Relaxed point defects in Mn2FeC6N6 (P-31m)

Each is one defect in a periodic cell, named by the atoms that it adds and removes. Nearby atoms may have rearranged, and its site needn't be the most stable one. Unless it was free, the lattice is the bulk crystal's, which may come from another functional.

One interstitial Li atom (C36Fe6LiMn12N36, net moment 1 μB), relaxed in r2SCAN with the lattice free:
91
Lattice="8.9349 5.1681 -0.007 8.9353 -5.1688 -0.0056 -2.9691 -5.1666 -12.9725" pbc="T T T"
Mn 8.92 -8.588 -12.974
Mn 5.982 -6.85 -12.972
Mn 5.934 -3.479 -12.973
Mn 8.896 -1.731 -12.98
Li 3.186 -5.064 -12.841
N 5.063 -5.075 -11.94
N 4.832 -8.357 -11.773
N 1.915 -7.027 -11.837
N 1.963 -3.306 -11.844
N 4.821 -1.92 -11.792
N 7.808 -7.128 -11.746
N 11.195 -5.15 -11.748
N -0.705 -5.149 -11.745
N 7.802 -3.179 -11.74
C 2.302 -6.396 -10.911
C 8.204 -6.421 -10.894
C 10.384 -5.154 -10.897
C 2.329 -3.937 -10.908
C 8.201 -3.89 -10.894
C 14.166 -3.887 -10.923
C 5.225 -1.235 -10.927
C 7.415 0.019 -10.904
C 4.682 -5.246 -10.797
Fe 5.951 0.019 -9.755
Fe 2.951 -5.171 -9.7
Fe 8.927 -5.159 -9.743
C 9.652 -6.422 -8.584
C 1.467 -5.152 -8.581
C 7.464 -5.16 -8.588
C 3.692 -3.904 -8.557
C 9.649 -3.895 -8.583
C 6.672 -1.252 -8.596
C 4.487 0.012 -8.598
C 6.672 1.281 -8.591
C 3.664 -6.436 -8.538
N 6.659 -5.16 -7.733
N 4.099 -3.184 -7.718
N 10.051 -3.188 -7.736
N 1.12 -1.96 -7.733
N 7.071 -1.961 -7.749
N 13.025 -1.979 -7.71
N 3.675 0.006 -7.749
N 9.592 0.014 -7.731
N 7.074 1.987 -7.743
Mn 5.94 -6.876 -6.513
Mn -0.01 -3.442 -6.505
Mn 5.943 -3.443 -6.517
Mn 11.894 -3.44 -6.51
Mn 2.966 -1.723 -6.512
Mn 8.924 -1.705 -6.514
N 7.79 -7.136 -5.26
N 5.257 -5.16 -5.258
N 11.197 -5.166 -5.267
N 1.831 -3.191 -5.26
N 7.792 -3.184 -5.267
N 13.734 -3.175 -5.273
N 4.802 -1.983 -5.265
N 10.765 -1.965 -5.261
N 8.223 0.007 -5.26
C 8.194 -6.425 -4.417
C 10.384 -5.163 -4.418
C 8.198 -3.892 -4.422
C 5.205 -1.267 -4.429
C 11.184 -1.258 -4.423
C 7.393 0.006 -4.431
C 13.378 0.008 -4.419
C 5.2 1.269 -4.437
C 11.182 1.271 -4.426
Fe 8.922 -5.157 -3.259
Fe 5.927 0.007 -3.286
Fe 11.915 0.009 -3.266
C 6.644 1.294 -2.152
C 7.463 -5.146 -2.11
C 9.651 -3.894 -2.099
C 0.71 -1.26 -2.094
C 6.656 -1.234 -2.116
C 12.629 -1.247 -2.095
C 4.48 0.011 -2.118
C 10.445 0 -2.13
C 12.629 1.274 -2.105
N 9.62 -0.016 -1.295
N 15.581 0.035 -1.271
N 7.018 1.963 -1.259
N 13.023 1.979 -1.25
N 10.046 3.198 -1.256
N 10.052 -3.19 -1.249
N 7.035 -1.883 -1.21
N 13.018 -1.944 -1.231
N 3.723 0.015 -1.217
Mn 14.888 -1.667 -0.023
Mn 14.874 1.717 -0.013
